Relaxed structures from a DFT study of these cases:
- an O vacancy near the interface of amorphous Al2O3 on amorphous InGaZnO4
- an O vacancy with added H and F near the interface of amorphous Al2O3 on amorphous InGaZnO4

They can include metastable forms and reference structures, such as a clean host or a free molecule. Learned potentials proposed many of the starting structures, and made any amorphous part.

A periodic cell (Al52FGa20HIn20O157Zn20, charge +2), relaxed in r2SCAN:
271
Lattice="11 0 0 0 11 0 0 0 25.6374" pbc="T T T"
O 0.254 9.9 0.234
Ga 8.286 3.715 0.309
O 7.54 9.458 0.252
In 2.555 3.944 0.503
Zn 6.945 0.24 0.728
Zn 3.543 0.543 0.707
O 5.662 7.169 0.664
In 9.386 9.078 1.047
Ga 5.681 5.288 1.069
O 8.934 5.308 1.071
In 10.912 6.124 1.144
In 3.549 7.486 1.132
O 5.839 3.233 1.183
O 1.368 7.706 1.171
O 3.828 5.357 1.373
O 9.095 2.655 1.624
O 0.401 0.964 1.744
O 3.103 2.196 1.694
Zn 0.002 2.903 1.662
O 3.287 9.881 1.715
Zn 1.417 9.643 1.832
O 0.915 4.517 2.184
O 5.795 0.302 2.417
O 8.726 10.621 2.433
O 9.616 7.525 2.533
Ga 5.737 2.141 2.583
O 6.387 5.591 2.861
Zn 8.419 5.806 2.912
Ga 10.3 0.329 3.047
O 4.279 7.726 3.127
Ga 2.837 2.064 3.481
Zn 8.836 2.924 3.505
O 0.329 9.742 3.475
In 4.214 9.919 3.572
O 7.119 2.169 3.828
O 1.06 6.745 3.799
O 4.583 2.737 3.932
Zn 4.963 4.748 3.943
Ga 1.33 4.906 3.987
Ga 10.695 7.975 3.962
In 7.323 10.954 4.117
O 9.373 4.599 4.244
O 1.55 3.042 4.276
Zn 2.887 7.142 4.35
In 6.033 7.373 4.289
O 2.903 0.491 4.46
O 10.048 1.485 4.457
O 3.199 5.199 4.615
O 5.957 9.445 4.567
O 7.917 6.96 5.019
Zn 1.455 10.139 5.031
O 2.925 8.909 5.139
O 8.705 10.066 5.439
Ga 5.844 2.537 5.471
O 6.211 4.363 5.516
Zn 0.166 2.923 5.615
O 10.65 8.18 5.764
In 8.324 5.066 5.949
O 6.702 1.004 5.973
O 0.883 4.919 5.988
O 5.01 6.909 6.115
In 9.695 0.558 6.419
Zn 2.953 0.987 6.521
In 2.837 4.147 6.474
O 4.286 2.475 6.618
In 8.658 8.281 6.582
Zn 0.332 6.607 6.717
O 0.696 10.782 6.682
In 3.906 8.428 6.931
O 1.638 2.438 7.034
O 9.805 2.628 7.017
Zn 5.707 5.48 7.302
O 4.176 10.575 7.291
O 9.436 6.376 7.383
O 1.771 7.803 7.593
In 6.427 10.903 7.671
O 7.482 4.468 7.784
O 7.061 8.89 7.812
Ga 0.791 9.384 7.867
O 4.1 4.598 8.118
O 8.484 0.483 8.169
In 8.144 2.614 8.524
Ga 4.494 2.753 8.551
In 0.313 2.909 8.623
O 10.108 9.155 8.642
O 6.147 1.927 8.678
Zn 8.592 5.567 8.991
O 4.217 8.503 9.037
O 5.994 6.244 9.184
Ga 3.92 10.433 9.175
O 1.989 9.903 9.281
O 3.455 1.328 9.431
O 9.583 3.868 9.577
Zn 2.351 7.881 9.573
O 10.949 1.194 9.717
O 1.926 3.706 9.71
In 6.314 8.255 9.667
O 5.751 10.469 9.816
In 9.353 10.964 10.022
Ga 9.976 7.975 10.094
Zn 1.634 0.513 10.209
Ga 4.751 5.332 10.155
O 0.555 7.092 10.218
O 8.364 7.078 10.238
O 4.671 3.491 10.425
Zn 6.178 1.323 10.597
O 8.127 1.608 10.621
O 3.222 6.426 10.614
In 1.352 5.331 10.844
Ga 3.047 2.797 11.016
O 9.807 9.389 11.339
In 9.384 2.965 11.636
O 2.153 1.399 11.809
O 0.214 3.907 11.87
O 5.441 5.941 11.908
Zn 7.533 6.255 11.926
Ga 4.225 7.496 11.944
O 5.855 8.52 11.948
O 3.296 9.267 11.877
O 5.184 1.215 12.233
O 2.765 4.213 12.449
O 8.241 4.538 12.421
Zn 4.931 10.318 12.384
O 10.125 1.247 12.791
Ga 0.926 1.091 13.142
Ga 9.77 8.81 13.101
O 8.238 7.706 13.188
Al 1.236 3.899 13.268
Zn 4.333 5.01 13.362
O 0.492 8.014 13.433
Ga 2.21 8.936 13.356
O 3.29 7.16 13.483
Ga 5.873 2.021 13.705
Ga 6.648 8.425 13.776
O 7.724 2.226 13.897
O 5.791 3.851 13.889
Al 7.632 4.062 14.002
O 0.403 5.267 14.046
O 1.404 10.562 13.953
O 6.195 10.178 14.068
O 1.147 2.528 14.265
H 10.573 4.835 14.351
O 9.492 9.875 14.548
In 9.211 0.995 14.762
Al 0.553 6.859 14.794
F 9.356 3.888 14.922
O 7.43 5.534 15.029
O 3.046 9.104 15.081
O 5.685 7.572 15.211
Al 3.656 7.42 15.341
O 5.271 1.429 15.382
O 4.121 5.618 15.392
O 1.968 6.667 15.742
O 10.102 7.155 15.69
Al 1.916 10.326 15.722
Al 6.13 10.899 15.685
O 3.022 3.353 15.866
Al 5.817 5.625 15.857
Al 1.323 2.467 16.105
Al 9.76 8.937 16.06
O 7.792 0.205 16.226
O 10.482 1.873 16.238
Al 2.471 4.993 16.218
Al 8.502 6.452 16.187
O 2.171 0.935 16.297
O 8.11 8.261 16.332
O 0.406 9.576 16.408
Al 4.547 2.701 16.456
O 0.673 4.185 16.518
Al 9.841 3.495 16.768
O 5.744 4.026 16.781
O 5.452 9.725 16.796
Al 6.452 8.213 16.941
O 8.074 2.676 17.226
O 8.876 5.024 17.208
O 6.696 6.378 17.323
O 3.955 7.611 17.318
Al 7.274 4.154 17.661
O 2.668 10.082 17.659
Al 7.89 1.035 17.796
O 4.245 1.855 17.95
Al 4.15 9.265 17.892
O 2.601 5.168 17.956
O 1.471 2.441 18.145
Al 0.921 9.5 18.133
Al 2.579 0.97 18.179
Al 2.752 6.837 18.412
Al 1.105 4.249 18.529
O 10.224 3.375 18.59
O 1.353 7.864 18.572
O 10.157 9.007 18.614
O 6.457 0.464 18.66
O 6.712 8.457 18.715
O 9.332 0.718 18.761
O 0.844 0.114 18.911
Al 10.876 1.722 18.865
O 0.056 5.661 18.866
Al 7.17 6.741 19.154
O 7.424 4.657 19.341
Al 9.415 4.962 19.263
O 8.902 6.756 19.325
Al 10.667 7.344 19.292
Al 5.077 1.432 19.502
O 4.525 9.281 19.659
Al 9.465 10.218 19.707
Al 6.357 9.907 19.827
O 3.315 0.782 19.909
O 3.437 6.72 20.022
O 1.823 4.202 20.327
O 5.918 6.329 20.341
O 5.946 2.737 20.467
O 7.968 10.127 20.541
O 0.423 1.823 20.583
Al 0.965 0.1 20.803
Al 6.111 4.562 20.799
Al 4.832 7.702 20.803
O 5.55 0.284 20.908
O 2.039 9.665 20.872
O 9.738 4.658 20.986
O 0.086 7.39 21.015
Al 3.733 10.375 21.007
Al 2.909 5.407 21.068
O 10.415 10.306 21.144
Al 1.299 2.982 21.497
O 6.199 8.714 21.479
O 4.346 4.516 21.643
Al 6.569 1.607 21.837
Al 1.641 8.097 21.802
Al 0.044 5.719 21.854
O 3.611 8.253 22.05
O 1.823 6.234 22.191
Al 7.571 9.573 22.175
O 8.229 2.302 22.265
O 7.149 4.818 22.308
Al 8.823 4.146 22.417
O 2.672 2.405 22.519
O 1.006 0.349 22.61
O 0.452 3.961 22.659
O 3.861 10.9 22.803
Al 4.118 3.325 22.937
Al 10.584 10.175 22.93
O 6.978 0.07 23.041
O 9.034 9.036 23.041
O 9.772 5.888 23.136
O 5.584 2.35 23.151
Al 2.464 0.815 23.35
O 0.732 8.766 23.302
O 4.999 6.418 23.598
Al 6.55 5.734 23.71
Al 4.131 7.896 23.675
Al 9.261 7.414 23.793
Al 5.342 10.814 23.788
Al 8.675 1.678 23.883
O 9.978 0.507 24.216
O 9.299 3.499 24.21
O 7.557 7.129 24.218
Al 0.079 3.932 24.343
O 5.353 9.104 24.275
O 4.038 3.453 24.706
O 2.828 8.05 24.826
O 2.143 0.533 25.017
Al 5.703 2.634 25.036
Al 1.033 8.361 25.038
O 6.668 4.576 25.09
O 7.491 1.935 25.209
O 0.986 5.152 25.213
Al 6.542 8.196 25.22
O 5.197 0.793 25.281
O 10.244 7.639 25.263
O 0.584 2.583 25.365
Al 0.426 0.745 25.51

A periodic cell (Al52FGa20HIn20O157Zn20, charge +2), relaxed in HSE06:
271
Lattice="11 0 0 0 11 0 0 0 25.6374" pbc="T T T"
O 7.535 9.444 0.243
O 0.231 9.89 0.212
Ga 8.289 3.715 0.292
In 2.561 3.954 0.496
Zn 6.897 0.215 0.694
Zn 3.515 0.565 0.691
O 5.663 7.182 0.663
In 9.375 9.065 1.04
Ga 5.672 5.299 1.064
O 8.956 5.301 1.051
In 10.921 6.114 1.11
In 3.55 7.494 1.102
O 1.369 7.7 1.137
O 5.812 3.225 1.177
O 3.821 5.378 1.33
O 9.08 2.673 1.625
Zn 10.995 2.895 1.62
O 0.369 0.95 1.715
O 3.058 2.209 1.687
O 3.282 9.9 1.709
Zn 1.412 9.646 1.797
O 0.905 4.513 2.177
O 5.813 0.313 2.401
O 9.635 7.516 2.512
O 8.748 10.576 2.466
Ga 5.777 2.141 2.583
O 6.38 5.595 2.856
Zn 8.424 5.789 2.888
Ga 10.312 0.314 3.051
O 4.278 7.733 3.099
Ga 2.857 2.067 3.478
Zn 8.855 2.903 3.517
O 0.358 9.737 3.463
In 4.213 9.918 3.552
O 7.133 2.151 3.846
O 1.088 6.741 3.786
O 4.607 2.725 3.923
Ga 10.724 7.967 3.926
Zn 4.995 4.729 3.965
Ga 1.357 4.904 3.972
In 7.334 10.942 4.119
O 1.58 3.048 4.284
O 9.328 4.599 4.253
Zn 2.908 7.141 4.337
In 6.019 7.382 4.279
O 2.921 0.491 4.452
O 10.075 1.473 4.463
O 5.964 9.443 4.506
O 3.222 5.194 4.609
O 7.879 6.965 5.035
Zn 1.469 10.127 5.032
O 2.951 8.911 5.133
Ga 5.857 2.519 5.48
O 6.219 4.346 5.548
O 8.694 10.091 5.477
Zn 0.195 2.928 5.631
O 10.632 8.168 5.72
O 6.684 0.975 5.973
O 0.909 4.927 5.971
In 8.309 5.087 5.952
O 5.009 6.924 6.112
In 9.713 0.558 6.44
Zn 2.997 0.988 6.509
In 2.853 4.142 6.454
O 4.307 2.477 6.622
In 8.657 8.28 6.553
Zn 0.341 6.621 6.693
O 0.699 10.77 6.679
In 3.905 8.438 6.929
O 1.674 2.453 7.053
O 9.849 2.609 7.052
Zn 5.695 5.479 7.315
O 4.203 10.569 7.295
O 9.445 6.392 7.36
O 1.774 7.827 7.583
In 6.472 10.913 7.693
O 7.538 4.466 7.804
O 7.102 8.902 7.826
Ga 0.81 9.407 7.897
O 4.076 4.585 8.11
O 8.514 0.502 8.202
In 8.19 2.627 8.569
Ga 4.516 2.752 8.56
In 0.355 2.887 8.634
O 6.182 1.947 8.69
O 10.141 9.185 8.684
Zn 8.673 5.568 8.985
O 4.234 8.499 9.026
O 5.973 6.247 9.185
Ga 3.949 10.433 9.17
O 2.027 9.905 9.283
O 3.477 1.332 9.441
O 9.666 3.87 9.628
Zn 2.362 7.869 9.566
In 6.321 8.247 9.646
O 10.996 1.18 9.725
O 1.843 3.701 9.846
O 5.775 10.468 9.808
Ga 9.996 7.991 10.112
In 9.392 10.99 10.062
Zn 1.676 0.5 10.233
Ga 4.744 5.345 10.171
O 0.565 7.086 10.213
O 8.397 7.064 10.242
O 4.662 3.51 10.412
Zn 6.24 1.329 10.603
O 8.192 1.651 10.638
O 3.219 6.432 10.656
In 1.348 5.361 10.944
Ga 3.061 2.795 11.046
O 9.827 9.389 11.373
In 9.472 3.031 11.682
O 2.149 1.399 11.834
O 5.441 5.954 11.915
Zn 7.588 6.236 11.944
O 5.878 8.518 11.937
O 3.322 9.299 11.852
Ga 4.239 7.516 11.961
O 5.2 1.227 12.214
O 0.141 4.254 12.203
O 8.197 4.486 12.432
Zn 4.955 10.329 12.364
O 2.816 4.126 12.471
O 10.14 1.275 12.781
Ga 9.83 8.761 13.126
Ga 0.931 1.093 13.163
O 8.269 7.702 13.188
Zn 4.406 4.944 13.298
Al 1.332 3.953 13.434
Ga 2.27 8.985 13.359
O 3.307 7.287 13.52
O 0.555 7.97 13.45
Ga 5.87 1.992 13.713
Ga 6.692 8.454 13.748
O 7.708 2.155 13.895
O 5.817 3.815 13.93
Al 7.656 4.005 14.035
O 6.224 10.201 14.046
O 1.376 10.547 13.968
O 1.092 2.503 14.309
O 1.284 5.24 14.582
O 9.515 9.82 14.576
In 9.188 0.932 14.743
Al 0.761 6.904 14.869
F 9.245 3.771 14.999
O 7.446 5.525 15.02
O 3.199 9.268 15.046
O 5.754 7.616 15.201
O 4.179 5.7 15.281
Al 3.775 7.573 15.347
O 5.219 1.425 15.382
O 10.201 7.071 15.667
Al 1.95 10.325 15.732
Al 6.108 10.904 15.668
H 0.339 4.657 15.795
Al 5.846 5.643 15.837
O 2.951 3.401 15.871
Al 2.61 5.149 15.979
O 2.117 7.001 15.967
Al 1.254 2.424 16.129
Al 9.822 8.863 16.073
O 7.76 0.202 16.223
Al 8.573 6.387 16.154
O 2.159 0.937 16.316
O 10.394 1.763 16.282
Al 4.48 2.714 16.445
O 8.187 8.171 16.373
O 0.456 9.529 16.402
O 0.35 4.059 16.558
Al 9.621 3.333 16.829
O 5.673 4.051 16.765
O 5.502 9.724 16.796
Al 6.493 8.196 16.951
O 8.813 4.973 17.231
O 7.931 2.653 17.291
O 6.665 6.352 17.338
O 4.09 7.635 17.328
Al 7.178 4.186 17.686
O 2.689 10.072 17.659
Al 7.841 0.988 17.809
O 2.483 5.185 17.765
Al 4.197 9.289 17.891
O 4.21 1.876 17.953
O 1.407 2.467 18.097
Al 0.936 9.486 18.134
Al 2.554 0.975 18.181
Al 2.733 6.853 18.253
Al 1.115 4.259 18.534
O 10.112 3.313 18.627
O 1.343 7.855 18.599
O 10.158 8.991 18.59
O 6.412 0.439 18.678
O 6.717 8.449 18.727
O 9.298 0.677 18.757
O 0.846 0.117 18.886
Al 10.83 1.701 18.865
O 0.03 5.623 18.862
Al 7.159 6.727 19.158
Al 9.381 4.933 19.254
O 8.893 6.732 19.305
Al 10.655 7.321 19.282
O 7.374 4.666 19.362
Al 5.054 1.438 19.501
O 4.518 9.297 19.659
Al 9.448 10.181 19.696
Al 6.342 9.898 19.846
O 3.293 0.793 19.901
O 3.441 6.682 19.892
O 1.859 4.174 20.267
O 5.913 6.341 20.364
O 5.915 2.742 20.467
O 7.958 10.116 20.545
O 0.437 1.817 20.561
Al 4.8 7.701 20.745
Al 0.96 0.094 20.79
Al 6.086 4.572 20.813
O 5.523 0.298 20.916
O 2.04 9.665 20.866
O 9.709 4.658 20.984
Al 2.909 5.424 20.996
O 0.043 7.392 21.006
Al 3.726 10.393 20.991
O 10.414 10.295 21.118
Al 1.311 2.984 21.468
O 6.162 8.733 21.466
O 4.322 4.532 21.637
Al 6.543 1.616 21.832
Al 0.013 5.719 21.834
Al 1.616 8.086 21.77
O 3.584 8.177 22.013
O 1.798 6.221 22.109
Al 7.545 9.57 22.173
O 8.203 2.302 22.253
O 7.128 4.812 22.319
Al 8.799 4.139 22.41
O 2.665 2.398 22.505
O 0.988 0.342 22.593
O 0.457 3.963 22.623
O 3.834 10.879 22.79
Al 4.102 3.334 22.929
Al 10.568 10.165 22.908
O 6.962 0.072 23.032
O 9.017 9.03 23.021
O 5.562 2.353 23.146
O 9.768 5.884 23.132
Al 2.443 0.808 23.332
O 0.716 8.753 23.278
O 4.995 6.415 23.64
Al 4.123 7.887 23.647
Al 6.544 5.733 23.721
Al 9.258 7.414 23.779
Al 5.322 10.812 23.762
Al 8.652 1.672 23.865
O 9.954 0.497 24.186
O 9.29 3.493 24.183
O 7.554 7.13 24.203
O 5.347 9.101 24.246
Al 0.075 3.915 24.307
O 4.026 3.45 24.696
O 2.824 8.06 24.802
O 2.119 0.527 24.996
Al 5.689 2.629 25.031
Al 1.024 8.363 25.016
O 6.669 4.584 25.106
O 7.477 1.939 25.195
O 0.987 5.114 25.199
O 10.239 7.636 25.247
Al 6.53 8.192 25.198
O 5.176 0.787 25.257
O 0.548 2.561 25.329
Al 0.398 0.733 25.483
